Relaxed structures: Fr4ClBr3

One point defect at a time was put into Fr4ClBr3: Br vacancy; Fr vacancy (next to 6 Br); Br interstitial. The perfect cell has 32 atoms. Its lattice was held, and the atoms relaxed.

Fr4ClBr3 (Pm-3m), relaxed in PBEsol:
{"group": "Pm-3m", "cell": {"a": 7.275}, "sites": [["Br", "3d", 0, 0, 0.5], ["Cl", "1b", 0.5, 0.5, 0.5], ["Fr", "1a", 0, 0, 0], ["Fr", "3c", 0, 0.5, 0.5]]}

A neutral Br vacancy in Fr4ClBr3 (Pm-3m), 32-atom cell, spin-polarized, relaxed in r2SCAN:
{"group": "I4/mmm", "cell": {"a": 14.808, "c": 14.808}, "sites": [["Br", "2a", 0, 0, 0], ["Br", "4c", 0, 0.5, 0], ["Br", "16n", 0, 0.25, 0.25], ["Cl", "8h", 0.2499, 0.2499, 0.5], ["Fr", "4d", 0, 0.5, 0.25], ["Fr", "4e", 0, 0, 0.2502], ["Fr", "8f", 0.25, 0.25, 0.25], ["Fr", "8i", 0, 0.25, 0], ["Fr", "8j", 0, 0.2497, 0.5]]}

A neutral Br vacancy in Fr4ClBr3 (Pm-3m), 32-atom cell, spin-polarized, relaxed in PBEsol:
{"group": "I4/mmm", "cell": {"a": 14.549, "c": 14.549}, "sites": [["Br", "2a", 0, 0, 0], ["Br", "4c", 0, 0.5, 0], ["Br", "16n", 0, 0.2494, 0.2506], ["Cl", "8h", 0.2492, 0.2492, 0.5], ["Fr", "4d", 0, 0.5, 0.25], ["Fr", "4e", 0, 0, 0.2493], ["Fr", "8f", 0.25, 0.25, 0.25], ["Fr", "8i", 0, 0.25, 0], ["Fr", "8j", 0, 0.2506, 0.5]]}

A neutral Fr vacancy (next to 6 Br) in Fr4ClBr3 (Pm-3m), 32-atom cell, spin-polarized, relaxed in r2SCAN:
{"group": "Im-3m", "cell": {"a": 14.808}, "sites": [["Br", "12d", 0, 0.25, 0.5], ["Br", "12e", 0, 0, 0.2594], ["Cl", "8c", 0.25, 0.25, 0.25], ["Fr", "6b", 0, 0, 0.5], ["Fr", "24h", 0, 0.2486, 0.2486]]}

A neutral Fr vacancy (next to 6 Br) in Fr4ClBr3 (Pm-3m), 32-atom cell, spin-polarized, relaxed in PBEsol:
{"group": "Im-3m", "cell": {"a": 14.549}, "sites": [["Br", "12d", 0, 0.25, 0.5], ["Br", "12e", 0, 0, 0.2599], ["Cl", "8c", 0.25, 0.25, 0.25], ["Fr", "6b", 0, 0, 0.5], ["Fr", "24h", 0, 0.2486, 0.2486]]}

A neutral Br interstitial in Fr4ClBr3 (Pm-3m), 32-atom cell, spin-polarized, relaxed in r2SCAN:
{"group": "R3m", "cell": {"a": 20.942, "c": 12.824}, "sites": [["Br", "3a", 0, 0, 0.2658], ["Br", "9b", 0.0859, 0.1717, 0.6684], ["Br", "9b", 0.1772, 0.0886, 0.3383], ["Br", "18c", 0.0824, 0.4151, 0.6652], ["Cl", "3a", 0, 0, 0.9679], ["Cl", "9b", 0.1674, 0.3347, 0.3318], ["Fr", "3a", 0, 0, 0.5306], ["Fr", "9b", 0.0005, 0.5002, 0.4987], ["Fr", "9b", 0.0884, 0.1768, 0.1621], ["Fr", "9b", 0.1679, 0.084, 0.8318], ["Fr", "18c", 0.0018, 0.2522, 0.5002]]}

A neutral Br interstitial in Fr4ClBr3 (Pm-3m), 32-atom cell, spin-polarized, relaxed in PBEsol:
{"group": "R3m", "cell": {"a": 20.576, "c": 12.6}, "sites": [["Br", "3a", 0, 0, 0.2667], ["Br", "9b", 0.0859, 0.1718, 0.6687], ["Br", "9b", 0.1763, 0.0882, 0.3378], ["Br", "18c", 0.0823, 0.415, 0.6651], ["Cl", "3a", 0, 0, 0.9675], ["Cl", "9b", 0.1672, 0.3344, 0.3316], ["Fr", "3a", 0, 0, 0.5317], ["Fr", "9b", 0.0001, 0.5001, 0.4989], ["Fr", "9b", 0.0884, 0.1769, 0.1618], ["Fr", "9b", 0.168, 0.084, 0.832], ["Fr", "18c", 0.0017, 0.2519, 0.5002]]}
